Relaxed surfaces of Zn2SSe (P-4m2)

Miller indices refer to the conventional cell with roughly a = 3.9 Å, c = 5.5 Å. A slab's termination, or an adsorbate's site, needn't be the most stable one. Unless it was free, the lattice is the bulk crystal's, which may come from another functional.

A (100) slab (4 S, 4 Se and 8 Zn atoms), relaxed in r2SCAN with the first 8 atoms held:
16
Lattice="3.9091 0 0 0 5.5257 0 0 0 27.6217" pbc="T T F"
S 0 0 10.879
Zn 1.955 1.31 10.879
Se 1.955 2.763 12.834
Zn 0 4.216 12.834
S 0 0 14.788
Zn 1.955 1.31 14.788
Se 1.955 2.763 16.743
Zn 0 4.216 16.743
S 0 5.442 6.901
Zn 1.955 0.954 7.371
Se 1.955 2.778 8.918
Zn 0 4.236 8.883
S 0 0.039 18.66
Zn 1.955 1.369 18.8
Zn 0 3.824 20.133
Se 1.955 2.688 20.844

A (112) slab (7 S, 7 Se and 14 Zn atoms), relaxed in r2SCAN:
28
Lattice="5.5283 0 0 0 7.8163 0 0 0 25.7655" pbc="T T F"
Se 2.813 1.992 6.801
S 2.769 5.814 6.967
Zn 1.638 3.931 7.511
Zn 1.773 7.78 7.453
Zn 4.036 2.007 8.907
Zn 4.093 5.798 8.865
Se 5.454 0.01 8.973
S 5.452 3.889 9.014
S 2.706 1.944 10.893
Zn 1.331 3.855 10.915
Se 2.716 5.866 10.924
Zn 1.306 0.046 10.992
Zn 4.067 1.895 12.813
Se 5.45 3.905 12.883
S 5.456 7.813 12.883
Zn 4.067 5.914 12.952
Se 2.716 1.943 14.842
Zn 1.306 7.763 14.773
Zn 1.331 3.955 14.851
S 2.706 5.865 14.872
S 5.452 3.92 16.752
Se 5.454 7.799 16.793
Zn 4.093 2.011 16.9
Zn 4.036 5.802 16.859
Zn 1.773 0.029 18.312
Zn 1.638 3.878 18.255
S 2.769 1.995 18.799
Se 2.813 5.817 18.965

A (110) slab (6 S, 6 Se and 12 Zn atoms), relaxed in r2SCAN:
24
Lattice="5.5257 0 0 0 5.5283 0 0 0 30.5248" pbc="T T F"
Zn 4.125 1.458 8.112
Se 2.596 5.354 8.193
S 0.141 2.898 8.394
Zn 1.333 1.335 9.72
Zn 4.197 4.194 9.72
S 5.516 0.008 11.131
Se 2.775 2.751 11.108
Zn 4.22 1.391 12.514
Zn 1.302 4.128 12.485
S 0.005 2.763 13.891
Se 2.758 5.517 13.871
Zn 1.318 1.376 15.262
Zn 4.208 4.14 15.263
S 5.52 5.527 16.634
Se 2.768 2.753 16.654
Zn 4.224 1.364 18.04
Zn 1.305 4.155 18.01
S 0.009 2.772 19.394
Se 2.751 5.515 19.417
Zn 1.328 1.43 20.805
Zn 4.193 4.099 20.805
S 5.385 0.134 22.131
Se 2.929 2.59 22.331
Zn 1.401 4.222 22.413
